Relaxed point defects in HfZrO4 (P21)

Each is one defect in a periodic cell, named by the atoms that it adds and removes. Nearby atoms may have rearranged, and its site needn't be the most stable one. Unless it was free, the lattice is the bulk crystal's, which may come from another functional.

Hf in place of one O atom (Hf17O63Zr16, charge -4), loosely relaxed in r2SCAN:
96
Lattice="-0.0045 0 10.5335 10.1007 0 5.266 -0.0022 10.1568 5.2668" pbc="T T T"
O 0.19 1.225 1.164
Zr 1.254 2.683 2.491
Zr 4.154 0.197 2.816
O 2.699 3.66 3.535
O 0.13 1.255 3.848
O 0.175 6.286 3.813
O 0.082 3.795 4.125
O 5.561 1.281 4.17
O 2.763 0.765 4.425
O 8.048 0.518 4.607
Hf 3.901 2.484 4.904
Hf 1.26 4.966 5.368
O 2.211 3.201 5.97
O 7.243 3.457 5.951
O 2.195 8.353 6.024
O 4.872 1.324 6.54
O 4.805 6.41 6.506
O 4.861 3.878 6.667
O 7.602 1.233 6.886
O 2.185 5.664 7.135
O 2.188 0.718 7.165
O 7.161 5.83 7.218
Zr 1.204 2.52 7.749
Zr 6.222 2.653 7.68
Zr 1.113 7.395 7.731
Zr 6.211 7.673 7.749
Zr 4.009 0.071 8.023
Hf 1.378 10.06 7.955
Zr 3.876 5.082 8.088
Zr 8.864 5.075 8.071
O 2.888 3.274 8.648
O 7.971 8.231 8.58
O 2.823 8.439 8.607
O 7.851 3.328 8.691
O 0.177 1.22 9.063
O 5.331 1.344 9.12
O 0.087 6.22 9.137
O 5.194 6.38 9.14
O 5.321 8.896 9.321
O 0.182 3.71 9.408
O 5.214 3.868 9.375
O 0.136 8.811 9.37
O 7.874 0.748 9.831
O 2.936 0.831 9.776
O 7.874 5.82 9.848
O 2.744 5.892 9.767
Hf 3.833 7.678 10.277
Hf 8.887 2.523 10.382
Hf 3.871 2.574 10.426
Hf 8.965 7.566 10.359
Hf 1.113 5.055 10.691
Hf 6.217 5.105 10.757
Hf 1.128 10.133 10.776
Hf 6.289 10.108 10.883
O 2.138 8.339 11.231
O 7.297 8.291 11.223
O 7.263 3.32 11.311
O 2.228 3.397 11.262
O 4.98 1.301 11.639
O 9.854 1.241 11.742
O 9.939 6.252 11.66
O 4.841 6.401 11.714
O 4.677 8.877 11.785
O 9.934 3.751 11.98
O 4.814 3.876 11.954
O 9.933 8.842 11.965
O 2.167 5.849 12.415
O 7.175 0.646 12.485
O 7.203 5.773 12.488
Zr 1.194 7.613 13.003
Zr 6.183 7.751 12.965
Zr 6.107 2.526 13.059
Zr 3.879 5.208 13.347
Zr 8.658 10.017 13.312
Zr 8.811 4.91 13.377
O 7.929 8.178 13.939
O 2.809 8.464 13.93
O 7.928 3.132 13.986
O 5.211 6.441 14.436
O 5.217 3.902 14.578
O 0.176 8.797 14.57
O 5.173 8.931 14.604
O 7.863 5.779 15.128
O 2.809 5.993 15.095
Hf 8.899 7.553 15.647
Hf 3.855 7.695 15.67
Hf 1.297 10.104 15.715
Hf 8.848 2.361 15.78
Hf 6.226 10.154 15.93
Hf 6.167 5.149 15.977
O 7.244 8.348 16.494
O 9.88 6.306 17.002
O 9.833 3.769 17.23
O 9.893 8.846 17.22
O 4.886 8.93 17.162
Zr 8.875 10.125 18.591

Hf in place of one O atom (Hf17O63Zr16, charge +3, atomic moments summing to 0.7 μB), loosely relaxed in r2SCAN:
96
Lattice="-0.0045 0 10.5335 10.1007 0 5.266 -0.0022 10.1568 5.2668" pbc="T T T"
O 0.589 1.132 1.082
Zr 1.208 2.704 2.487
O 2.902 3.351 3.397
O 0.079 1.251 3.669
O 0.124 6.289 3.874
O 5.284 1.315 3.959
O 0.165 3.785 4.056
O 2.663 0.736 4.372
O 7.971 0.69 4.607
Hf 3.878 2.566 5.1
Hf 1.152 5.053 5.388
Hf 6.256 0.021 5.478
O 2.19 3.282 5.946
O 7.249 3.277 5.933
O 2.313 8.747 6.18
O 4.837 6.356 6.449
O 4.845 1.272 6.476
O 4.834 3.813 6.632
O 2.231 5.79 7.046
O 7.286 0.853 7.125
O 2.228 0.79 7.185
O 7.171 5.744 7.194
Zr 1.182 2.587 7.719
Zr 6.237 2.614 7.704
Zr 1.161 7.381 7.798
Zr 6.269 7.554 7.751
Hf 1.421 10.052 7.894
Zr 3.881 5.099 8.045
Zr 3.956 0.076 8.072
Zr 8.879 5.05 8.064
Zr 4.159 10.131 8.094
O 7.904 3.269 8.645
O 2.86 3.357 8.627
O 2.84 8.462 8.639
O 7.871 8.318 8.682
O 0.134 1.215 8.983
O 5.311 1.3 9.135
O 5.18 6.365 9.143
O 0.085 6.28 9.158
O 0.196 3.757 9.328
O 5.247 3.856 9.305
O 0.266 8.903 9.387
O 5.272 8.884 9.397
O 2.717 5.963 9.726
O 2.911 0.938 9.759
O 7.849 5.85 9.827
O 7.875 0.708 9.878
Hf 8.9 2.506 10.346
Hf 3.901 2.628 10.354
Hf 3.846 7.636 10.358
Hf 8.879 7.583 10.419
Hf 6.205 0.001 10.72
Hf 1.159 5.051 10.682
Hf 6.206 5.09 10.698
Hf 1.193 10.108 10.921
O 7.263 3.288 11.262
O 2.278 3.394 11.278
O 2.263 8.383 11.383
O 7.306 8.437 11.366
O 9.887 1.232 11.686
O 9.895 6.284 11.735
O 4.824 6.372 11.725
O 4.8 1.29 11.754
O 4.886 3.843 11.932
O 9.903 3.781 11.926
O 4.89 8.9 11.988
O 9.965 8.83 12.058
O 2.149 5.791 12.424
O 7.117 0.72 12.499
O 7.178 5.793 12.459
Zr 6.217 2.592 12.998
Zr 6.182 7.587 13.023
Zr 1.171 7.53 13.056
Zr 8.858 5.027 13.327
Zr 3.859 5.109 13.324
Zr 8.701 10.013 13.38
O 7.943 3.209 13.918
O 7.88 8.269 13.99
O 2.64 8.637 14.107
O 5.16 6.381 14.411
O 5.23 3.837 14.58
O 0.062 8.773 14.557
O 5.17 8.9 14.633
O 2.726 6.025 15.012
O 7.854 5.816 15.103
Hf 1.321 10.027 15.439
Hf 8.927 2.491 15.593
Hf 8.92 7.575 15.685
Hf 3.839 7.663 15.694
Hf 6.201 5.077 15.949
O 7.315 8.395 16.573
O 9.889 6.293 17.018
O 9.84 3.716 17.163
O 4.954 8.847 17.225
O 9.944 8.828 17.254
Zr 8.81 10.104 18.552

Hf in place of one O atom (Hf17O63Zr16, charge +1, atomic moments summing to 0.8 μB), loosely relaxed in r2SCAN:
96
Lattice="-0.0045 0 10.5335 10.1007 0 5.266 -0.0022 10.1568 5.2668" pbc="T T T"
O 0.129 1.212 1.177
Zr 1.222 2.717 2.47
Zr 4.139 0.031 2.776
O 2.914 3.355 3.386
O 0.188 1.248 3.836
O 5.312 1.329 3.937
O 0.154 6.315 3.866
O 0.157 3.802 4.075
O 2.762 0.744 4.435
O 7.958 0.688 4.605
Hf 3.873 2.545 5.084
Hf 1.166 5.05 5.4
Hf 6.244 0.019 5.463
Hf 1.167 0 5.565
O 2.187 3.257 5.944
O 7.257 3.276 5.951
O 2.26 8.468 6.097
O 4.828 1.268 6.465
O 4.837 6.347 6.459
O 4.85 3.806 6.654
O 7.233 0.811 7.139
O 2.195 5.714 7.112
O 2.191 0.77 7.188
O 7.179 5.766 7.201
Zr 1.182 2.575 7.736
Zr 6.236 2.582 7.715
Zr 6.249 7.589 7.742
Zr 1.163 7.397 7.771
Hf 1.398 10.062 7.89
Zr 3.908 0.054 8.062
Zr 3.883 5.079 8.063
Zr 8.889 5.078 8.07
O 2.885 3.297 8.627
O 7.915 3.267 8.634
O 7.902 8.306 8.641
O 2.839 8.453 8.627
O 0.158 1.24 9.049
O 5.27 1.29 9.122
O 5.193 6.363 9.135
O 0.089 6.278 9.158
O 0.204 3.766 9.35
O 5.241 3.838 9.336
O 0.202 8.868 9.386
O 5.274 8.887 9.368
O 2.742 5.941 9.747
O 2.893 0.859 9.806
O 7.863 5.842 9.837
O 7.886 0.747 9.852
Hf 3.841 7.659 10.339
Hf 8.917 2.525 10.362
Hf 3.881 2.583 10.382
Hf 8.903 7.598 10.396
Hf 6.227 0 10.692
Hf 1.142 5.089 10.695
Hf 6.203 5.096 10.703
O 7.277 3.308 11.263
O 2.244 3.389 11.257
O 2.228 8.397 11.319
O 7.286 8.404 11.311
O 4.886 1.3 11.723
O 9.875 1.26 11.736
O 9.894 6.29 11.727
O 4.827 6.375 11.713
O 4.882 3.835 11.944
O 9.915 3.79 11.942
O 9.973 8.838 11.979
O 4.871 8.899 11.961
O 2.153 5.822 12.431
O 7.165 0.714 12.481
O 7.179 5.785 12.468
Zr 6.25 2.592 13.003
Zr 1.169 7.595 13.027
Zr 6.194 7.612 13.008
Zr 8.859 5.02 13.338
Zr 3.864 5.118 13.326
Zr 8.794 10.075 13.355
O 7.96 3.205 13.918
O 7.889 8.301 13.938
O 2.732 8.529 14.025
O 5.19 6.376 14.395
O 5.243 3.84 14.589
O 0.102 8.812 14.571
O 5.207 8.901 14.601
O 7.852 5.819 15.102
O 2.783 5.928 15.055
Hf 1.256 10.072 15.648
Hf 8.969 2.476 15.668
Hf 3.855 7.644 15.661
Hf 8.907 7.594 15.657
Hf 6.208 5.068 15.965
O 7.281 8.38 16.535
O 9.884 6.343 17.015
O 9.844 3.806 17.166
O 4.923 8.863 17.185
O 9.921 8.868 17.237
Zr 8.854 10.139 18.581

Hf in place of one O atom (Hf17O63Zr16, charge +5, atomic moments summing to 0.8 μB), relaxed in r2SCAN:
96
Lattice="-0.0045 0 10.5335 10.1007 0 5.266 -0.0022 10.1568 5.2668" pbc="T T T"
O 2.253 0.615 1.76
Zr 1.181 2.372 1.881
Zr 3.878 0.023 2.828
O 2.775 3.293 3.478
O 5.149 1.312 3.869
O 0.173 6.275 3.991
O 2.689 0.967 4.592
Hf 1.246 2.451 4.626
Hf 4.1 2.619 5.16
Hf 1.256 5.315 5.563
O 7.243 3.283 5.945
O 9.931 1.083 6.139
O 0.135 1.528 6.143
O 2.224 3.437 6.127
O 2.254 8.262 6.158
O 4.87 1.272 6.472
O 4.886 6.353 6.522
O 4.899 3.834 6.675
O 2.271 0.579 7.12
O 7.246 0.802 7.083
O 7.23 5.774 7.246
O 2.203 5.903 7.273
Zr 6.26 2.555 7.722
Zr 6.227 7.581 7.811
Zr 1.182 7.651 7.893
Zr 1.46 2.237 8.004
Zr 3.883 5.106 8.116
Zr 8.878 5.019 8.173
O 3.028 3.32 8.618
O 7.919 3.229 8.671
O 10.007 1.44 8.756
O 7.847 8.352 8.759
O 0 1.18 8.902
O 2.655 8.652 9.018
O 5.199 1.268 9.159
O 0.242 3.799 9.203
O 5.215 6.367 9.196
O 0.174 6.414 9.284
O 5.317 3.842 9.36
O 5.198 8.9 9.351
O 0.1 8.979 9.399
O 7.743 0.574 9.648
O 2.601 1.065 9.643
O 2.817 5.925 9.821
O 7.832 5.884 9.832
O 9.975 3.909 10.083
Hf 8.516 2.22 10.429
Hf 3.981 2.602 10.358
Hf 3.954 7.562 10.425
Hf 8.863 7.55 10.479
Hf 1.147 5.15 10.731
Hf 1.454 9.701 10.733
Hf 6.222 10.148 10.718
Hf 6.223 5.116 10.759
O 2.333 3.472 11.144
O 7.255 3.431 11.319
O 7.3 8.47 11.354
O 2.324 8.135 11.516
O 4.905 1.262 11.763
O 4.834 6.334 11.808
O 9.861 6.216 11.902
O 4.872 3.795 11.987
O 9.978 8.762 11.987
O 4.873 8.881 11.993
O 7.492 1.021 12.146
O 2.102 5.743 12.53
O 7.213 5.859 12.48
Zr 6.247 2.586 13.023
Zr 6.232 7.606 13.077
Zr 1.15 7.538 13.172
Zr 8.856 10.076 13.179
Zr 3.831 5.072 13.335
Zr 3.926 10.131 13.377
Zr 8.836 5.204 13.525
O 7.942 3.377 13.857
O 7.935 8.256 13.945
O 2.688 8.61 14.204
O 5.197 6.347 14.445
O 5.281 3.845 14.595
O 0.061 8.786 14.661
O 5.221 8.868 14.654
O 7.705 0.838 14.905
O 2.817 5.953 15.069
O 7.88 5.907 15.175
Hf 8.874 2.501 15.511
Hf 3.911 7.598 15.699
Hf 8.917 7.688 15.736
Hf 1.292 9.901 15.84
Hf 6.239 5.093 16.024
Hf 6.161 10.113 16.006
O 7.328 8.509 16.706
O 9.869 3.777 17.107
O 9.861 6.383 17.13
O 4.854 8.882 17.282
O 10.034 8.934 17.265
Zr 8.778 10.027 18.587

Hf in place of one O atom (Hf17O63Zr16, charge -1, atomic moments summing to 0.8 μB), loosely relaxed in r2SCAN:
96
Lattice="-0.0045 0 10.5335 10.1007 0 5.266 -0.0022 10.1568 5.2668" pbc="T T T"
Zr 1.208 2.914 2.355
Hf 0.859 0.326 2.93
O 2.903 3.371 3.387
O 5.108 1.267 3.854
O 0.187 6.364 3.936
O 0.155 3.83 4.047
O 2.599 0.612 4.4
O 7.867 0.775 4.567
O 2.83 5.886 4.579
Hf 3.836 2.576 5.062
Hf 6.136 0.079 5.39
Hf 1.153 5.095 5.469
O 2.149 3.268 5.936
O 7.188 3.286 5.952
O 2.29 8.511 6.013
O 4.733 1.292 6.423
O 10.093 1.411 6.402
O 4.847 6.367 6.51
O 4.807 3.84 6.645
O 7.097 0.912 7.061
O 2.181 0.783 7.222
O 2.162 5.77 7.166
O 7.179 5.788 7.231
Zr 1.155 2.617 7.74
Zr 6.187 2.626 7.717
Zr 1.21 7.636 7.801
Zr 6.23 7.629 7.772
Zr 3.911 0.037 8.045
Zr 3.769 10.034 7.992
Zr 3.854 5.125 8.105
Zr 8.875 5.141 8.123
O 2.884 3.274 8.577
O 7.878 3.329 8.64
O 3.081 8.075 8.578
O 7.952 8.311 8.673
O 0.161 1.293 9.104
O 5.245 1.283 9.092
O 5.288 6.323 9.188
O 0.217 6.353 9.207
O 0.197 3.831 9.321
O 5.314 8.872 9.331
O 5.201 3.811 9.354
O 0.124 8.911 9.427
O 2.88 0.783 9.743
O 7.85 0.662 9.767
O 2.869 5.817 9.861
O 7.903 5.879 9.903
Hf 8.958 2.448 10.252
Hf 3.853 2.533 10.38
Hf 3.906 7.602 10.375
Hf 8.961 7.672 10.42
Hf 1.217 0.087 10.611
Hf 6.201 0.004 10.727
Hf 6.25 5.021 10.718
Hf 1.152 5.155 10.686
Hf 1.105 10.122 10.968
O 2.215 3.441 11.118
O 7.242 3.184 11.211
O 2.192 8.289 11.264
O 7.38 8.53 11.371
O 4.905 1.279 11.683
O 9.82 1.286 11.783
O 4.87 6.349 11.762
O 9.909 6.42 11.793
O 9.897 3.861 11.927
O 4.866 8.918 11.889
O 4.865 3.804 11.966
O 9.974 9.017 12.02
O 2.377 1.081 12.236
O 7.175 0.66 12.485
O 7.171 5.703 12.474
O 2.151 5.769 12.499
Zr 6.23 2.523 12.994
Zr 6.196 7.605 13.008
Zr 1.215 7.599 13.075
Zr 8.298 9.761 13.251
Zr 8.87 0.02 13.38
Zr 3.903 5.116 13.361
Zr 8.896 5.118 13.372
O 7.945 3.235 13.863
O 8.001 7.83 13.931
O 2.914 8.362 13.894
O 5.253 6.353 14.455
O 5.247 3.815 14.608
O 0.206 8.906 14.645
O 5.256 8.89 14.603
O 7.975 5.662 15.228
Hf 8.907 2.583 15.646
Hf 3.878 7.641 15.665
Hf 8.941 7.563 15.726
Hf 6.211 5.083 15.989
O 7.272 8.344 16.526
O 9.767 3.932 17.121
O 9.921 6.386 17.101
O 4.915 8.867 17.179
O 9.901 8.864 17.326

Hf in place of one O atom (Hf17O63Zr16, charge -3, atomic moments summing to 0.7 μB), loosely relaxed in r2SCAN:
96
Lattice="-0.0045 0 10.5335 10.1007 0 5.266 -0.0022 10.1568 5.2668" pbc="T T T"
O 0.191 1.247 1.152
Zr 1.235 2.695 2.476
Zr 4.133 0.133 2.799
O 2.861 3.455 3.424
O 0.126 1.276 3.843
O 0.176 6.31 3.852
O 5.44 1.291 4.089
O 0.139 3.813 4.109
O 2.775 0.8 4.439
O 7.994 0.568 4.576
O 2.812 5.9 4.553
Hf 3.899 2.535 5.033
Hf 1.193 5.028 5.416
O 7.235 3.44 5.948
O 2.209 3.249 5.961
O 2.185 8.324 6.013
O 4.887 1.315 6.535
O 4.808 6.38 6.5
O 4.842 3.846 6.66
O 7.601 1.218 6.887
O 2.178 5.696 7.148
O 2.208 0.742 7.16
O 7.164 5.817 7.219
Zr 6.248 2.651 7.693
Zr 6.216 7.655 7.75
Zr 1.194 2.526 7.755
Zr 1.11 7.42 7.755
Zr 4.01 0.053 8.033
Hf 1.365 10.079 7.963
Zr 3.87 5.085 8.089
Zr 8.877 5.096 8.076
O 2.891 3.276 8.635
O 7.961 8.248 8.589
O 2.821 8.472 8.608
O 7.881 3.335 8.682
O 0.168 1.226 9.064
O 5.329 1.34 9.128
O 5.191 6.376 9.136
O 0.094 6.238 9.161
O 5.316 8.889 9.327
O 0.192 3.722 9.397
O 5.226 3.865 9.36
O 0.12 8.828 9.376
O 7.866 0.746 9.829
O 2.936 0.829 9.774
O 7.876 5.837 9.85
O 2.746 5.898 9.766
Hf 3.836 7.67 10.289
Hf 8.919 2.519 10.362
Hf 3.88 2.571 10.404
Hf 8.955 7.594 10.364
Hf 1.115 5.061 10.695
Hf 6.226 5.101 10.749
Hf 1.145 10.14 10.774
Hf 6.276 10.121 10.868
O 2.241 3.398 11.25
O 2.137 8.337 11.232
O 7.298 8.33 11.239
O 7.283 3.312 11.29
O 9.866 1.249 11.742
O 4.943 1.291 11.67
O 9.9 6.278 11.707
O 4.834 6.381 11.708
O 4.673 8.867 11.793
O 4.853 3.844 11.951
O 9.934 3.768 11.97
O 9.935 8.861 11.968
O 2.154 5.824 12.435
O 7.177 0.668 12.47
O 7.195 5.766 12.487
Zr 6.184 2.539 13.031
Zr 1.188 7.615 13.004
Zr 6.168 7.741 12.971
Zr 3.878 5.16 13.332
Zr 8.629 9.994 13.317
Zr 8.825 4.949 13.38
O 7.922 8.157 13.94
O 2.804 8.445 13.935
O 7.947 3.151 13.968
O 5.199 6.414 14.421
O 5.232 3.871 14.595
O 0.163 8.815 14.569
O 5.163 8.91 14.62
O 7.867 5.781 15.135
Hf 3.841 7.648 15.663
Hf 8.899 7.565 15.661
Hf 1.301 10.103 15.723
Hf 8.86 2.373 15.776
Hf 6.215 10.154 15.939
Hf 6.175 5.139 15.967
O 7.242 8.359 16.504
O 9.879 6.319 17.021
O 9.828 3.791 17.216
O 4.874 8.897 17.166
O 9.895 8.855 17.225
Zr 8.878 10.133 18.587

Zr in place of one O atom (Hf16O63Zr17, charge +2), loosely relaxed in r2SCAN:
96
Lattice="-0.0045 0 10.5335 10.1007 0 5.266 -0.0022 10.1568 5.2668" pbc="T T T"
O 0.419 1.228 1.083
Zr 1.197 2.742 2.496
O 2.91 3.348 3.397
O 0.142 1.271 3.787
O 0.141 6.31 3.869
O 5.332 1.321 3.968
O 0.156 3.81 4.075
O 2.768 0.761 4.434
O 7.982 0.671 4.609
Hf 3.879 2.547 5.101
Hf 1.158 5.064 5.405
Hf 6.262 0.017 5.487
O 7.256 3.266 5.943
O 2.194 3.284 5.951
O 2.31 8.656 6.148
O 4.849 1.268 6.49
O 4.833 6.348 6.455
O 4.851 3.809 6.652
O 7.296 0.831 7.135
O 2.203 5.779 7.096
O 2.202 0.776 7.183
O 7.175 5.752 7.194
Zr 1.182 2.574 7.723
Zr 6.238 2.592 7.715
Zr 6.252 7.562 7.743
Zr 1.142 7.428 7.768
Zr 1.418 10.076 7.855
Zr 3.908 0.064 8.082
Zr 3.875 5.089 8.058
Zr 8.882 5.07 8.071
Zr 4.179 10.146 8.11
O 2.875 3.312 8.627
O 7.913 3.266 8.639
O 7.877 8.309 8.643
O 2.856 8.431 8.653
O 0.137 1.214 8.992
O 5.274 1.288 9.143
O 5.189 6.357 9.14
O 0.103 6.283 9.153
O 0.206 3.753 9.344
O 5.244 3.839 9.322
O 0.23 8.876 9.365
O 5.283 8.877 9.405
O 2.864 0.885 9.835
O 7.852 5.837 9.832
O 2.754 5.921 9.762
O 7.879 0.718 9.86
Hf 8.908 2.519 10.357
Hf 3.883 2.603 10.372
Hf 3.842 7.64 10.356
Hf 8.875 7.59 10.384
Hf 6.204 0.001 10.71
Hf 1.155 5.067 10.689
Hf 6.2 5.087 10.705
Hf 1.184 10.145 10.827
O 7.263 3.29 11.264
O 2.266 3.393 11.286
O 2.238 8.396 11.34
O 7.277 8.398 11.329
O 9.885 1.249 11.703
O 9.886 6.306 11.734
O 4.83 6.37 11.728
O 4.814 1.291 11.764
O 4.882 3.838 11.941
O 9.909 3.792 11.937
O 9.96 8.865 11.893
O 4.871 8.9 11.995
O 2.147 5.81 12.436
O 7.129 0.722 12.482
O 7.176 5.775 12.471
Zr 6.233 2.598 13.007
Zr 1.159 7.571 13.009
Zr 6.185 7.595 13.018
Zr 8.864 5.025 13.338
Zr 3.858 5.111 13.331
Zr 8.78 10.041 13.382
O 7.961 3.198 13.923
O 7.9 8.283 13.943
O 2.657 8.587 14.08
O 5.176 6.375 14.408
O 0.058 8.785 14.496
O 5.236 3.836 14.587
O 5.179 8.895 14.625
O 7.858 5.813 15.103
O 2.761 5.975 15.05
Hf 1.221 10 15.519
Hf 8.96 2.472 15.634
Hf 8.911 7.583 15.665
Hf 3.846 7.656 15.683
Hf 6.206 5.066 15.959
O 7.288 8.381 16.536
O 9.885 6.32 17.013
O 9.832 3.774 17.168
O 4.946 8.856 17.216
O 9.919 8.854 17.207
Zr 8.824 10.125 18.534

Zr in place of one O atom (Hf16O63Zr17, charge +4, atomic moments summing to 1.5 μB), loosely relaxed in r2SCAN:
96
Lattice="-0.0045 0 10.5335 10.1007 0 5.266 -0.0022 10.1568 5.2668" pbc="T T T"
O 0.731 1.156 1.06
Zr 1.182 2.757 2.441
O 2.893 3.323 3.378
O 0.025 1.259 3.528
O 0.098 6.274 3.879
O 5.313 1.319 3.967
O 0.168 3.773 4.034
O 2.681 0.739 4.38
O 7.984 0.707 4.624
Hf 3.868 2.562 5.1
Hf 1.132 5.05 5.375
Hf 6.265 0.035 5.488
O 2.189 3.295 5.935
O 7.241 3.277 5.929
O 2.308 8.722 6.19
O 4.844 1.275 6.475
O 4.83 6.36 6.45
O 4.83 3.817 6.625
O 2.23 5.783 7.031
O 7.261 0.863 7.146
O 2.243 0.792 7.2
O 7.164 5.754 7.188
Zr 1.175 2.588 7.698
Zr 6.228 2.625 7.703
Zr 1.213 7.313 7.844
Zr 6.27 7.552 7.762
Zr 1.42 10.036 7.917
Zr 3.89 5.088 8.039
Zr 3.973 0.079 8.078
Zr 8.858 5.053 8.061
Zr 4.225 10.143 8.121
O 7.89 3.289 8.644
O 2.858 3.358 8.62
O 7.85 8.344 8.723
O 2.848 8.48 8.65
O 0.139 1.211 8.972
O 5.33 1.306 9.147
O 5.165 6.363 9.149
O 0.066 6.293 9.153
O 0.197 3.771 9.3
O 5.239 3.859 9.294
O 0.237 8.905 9.433
O 5.285 8.883 9.413
O 2.664 6.019 9.665
O 2.946 0.928 9.764
O 7.831 5.878 9.825
O 7.89 0.673 9.859
Hf 8.901 2.48 10.316
Hf 3.902 2.627 10.344
Hf 3.858 7.634 10.366
Hf 8.873 7.591 10.432
Hf 6.208 0.003 10.73
Hf 1.149 5.063 10.665
Hf 6.208 5.078 10.691
Hf 1.23 10.062 10.954
O 7.262 3.275 11.242
O 2.278 3.414 11.257
O 2.276 8.349 11.408
O 7.364 8.508 11.448
O 9.919 1.224 11.644
O 4.813 6.359 11.722
O 4.792 1.29 11.775
O 9.92 6.312 11.75
O 4.886 3.84 11.923
O 9.889 3.789 11.902
O 4.897 8.893 11.985
O 9.971 8.85 12.104
O 2.134 5.756 12.417
O 7.175 5.802 12.444
O 7.13 0.733 12.496
Zr 6.22 2.599 12.983
Zr 6.152 7.567 13.028
Zr 1.189 7.498 13.095
Zr 8.849 5.038 13.315
Zr 3.85 5.089 13.318
Zr 8.612 9.933 13.349
O 7.937 3.226 13.906
O 7.833 8.235 14.034
O 2.644 8.648 14.109
O 5.145 6.37 14.412
O 5.217 3.834 14.573
O 0.061 8.757 14.592
O 5.173 8.896 14.644
O 2.695 6.048 14.987
O 7.857 5.802 15.107
Hf 1.346 10.023 15.42
Hf 8.911 2.515 15.56
Hf 8.916 7.576 15.718
Hf 3.834 7.659 15.695
Hf 6.196 5.074 15.941
O 7.33 8.413 16.611
O 9.889 6.289 17.022
O 9.829 3.733 17.136
O 4.963 8.855 17.242
O 9.967 8.815 17.303
Zr 8.812 10.093 18.56

Zr in place of one O atom (Hf16O63Zr17, charge +6), loosely relaxed in r2SCAN:
96
Lattice="-0.0045 0 10.5335 10.1007 0 5.266 -0.0022 10.1568 5.2668" pbc="T T T"
O 2.233 0.719 1.78
Zr 1.237 2.486 2.156
Zr 3.894 0.039 2.785
O 2.641 3.208 3.609
O 0.105 1.355 3.794
O 5.208 1.316 3.86
O 0.151 6.253 3.929
O 2.804 0.847 4.555
O 0.047 3.786 4.709
Hf 4.163 2.622 5.119
Zr 1.324 2.181 5.214
Hf 1.268 5.278 5.47
O 7.238 3.306 5.98
O 2.22 8.357 6.069
O 2.345 3.542 6.207
O 9.92 1.211 6.411
O 4.865 1.281 6.471
O 4.869 6.376 6.478
O 4.926 3.838 6.662
O 2.081 0.749 6.91
O 7.223 0.739 7.124
O 7.229 5.813 7.195
O 2.215 5.937 7.204
Zr 6.248 2.546 7.743
Zr 6.226 7.621 7.75
Zr 1.135 7.61 7.766
Zr 3.871 0.001 8.044
Zr 3.866 5.097 8.063
Zr 8.856 5.055 8.104
Zr 1.4 2.28 8.26
O 7.955 3.226 8.644
O 3.039 3.317 8.667
O 7.908 8.367 8.656
O 2.672 8.568 8.931
O 5.178 1.267 9.144
O 5.232 6.354 9.143
O 0.061 1.106 9.197
O 0.178 6.359 9.218
O 0.215 3.768 9.298
O 0.116 8.883 9.305
O 5.216 8.905 9.283
O 5.346 3.823 9.359
O 2.607 0.984 9.589
O 7.802 0.644 9.709
O 2.855 5.834 9.814
O 7.837 5.858 9.811
Hf 8.538 2.353 10.425
Hf 3.993 2.594 10.373
Hf 4.001 7.525 10.357
Hf 8.856 7.552 10.417
Hf 1.542 9.485 10.56
Hf 1.16 5.143 10.724
Hf 6.215 5.134 10.738
Hf 6.222 10.132 10.703
O 2.241 3.315 11.17
O 7.214 8.378 11.247
O 7.243 3.46 11.343
O 2.315 7.974 11.426
O 4.896 1.264 11.751
O 9.872 6.207 11.828
O 4.828 6.335 11.793
O 9.955 2.006 11.917
O 9.893 8.812 11.935
O 4.818 8.897 11.915
O 4.823 3.791 11.976
O 7.414 0.95 12.223
O 2.084 5.646 12.534
O 7.204 5.862 12.476
Zr 6.257 2.585 13.015
Zr 6.219 7.65 13.039
Zr 1.148 7.531 13.15
Zr 3.855 5.12 13.324
Zr 8.881 10.137 13.265
Zr 8.813 5.165 13.486
O 7.932 3.345 13.914
O 7.916 8.312 13.902
O 2.783 8.507 13.985
O 5.208 6.384 14.423
O 5.262 3.876 14.559
O 0.13 8.769 14.631
O 5.197 8.925 14.584
O 7.773 0.808 14.986
O 2.82 5.974 15.025
O 7.883 5.894 15.134
Hf 8.847 2.515 15.627
Hf 3.887 7.653 15.646
Hf 8.892 7.661 15.686
Hf 1.138 10.029 15.936
Hf 6.22 5.135 16.006
Hf 6.165 10.122 15.973
O 7.277 8.455 16.597
O 9.87 6.403 17.072
O 9.909 3.802 17.214
O 4.841 8.896 17.222
O 10.061 9.009 17.17
Zr 8.842 10.088 18.602
